Relaxed surfaces of InZr3N2 (P63/mmc)

Miller indices refer to the conventional cell with roughly a = 3.3 Å, c = 20.4 Å. A slab's termination, or an adsorbate's site, needn't be the most stable one. Unless it was free, the lattice is the bulk crystal's, which may come from another functional.

A (0001) slab with In beyond the crystal's formula (In3N4Zr6), relaxed in r2SCAN:
13
Lattice="3.2578 0 0 -1.6289 2.8213 0 0 0 35.374" pbc="T T F"
In 0 0 7.478
Zr 1.629 0.94 9.959
N 0 1.881 11.292
Zr 0 0 12.598
N 1.629 0.94 13.894
Zr 0 1.881 15.197
In 0 0 17.687
Zr 0 1.881 20.177
N 1.629 0.94 21.48
Zr 0 0 22.776
N 0 1.881 24.082
Zr 1.629 0.94 25.415
In 0 0 27.896
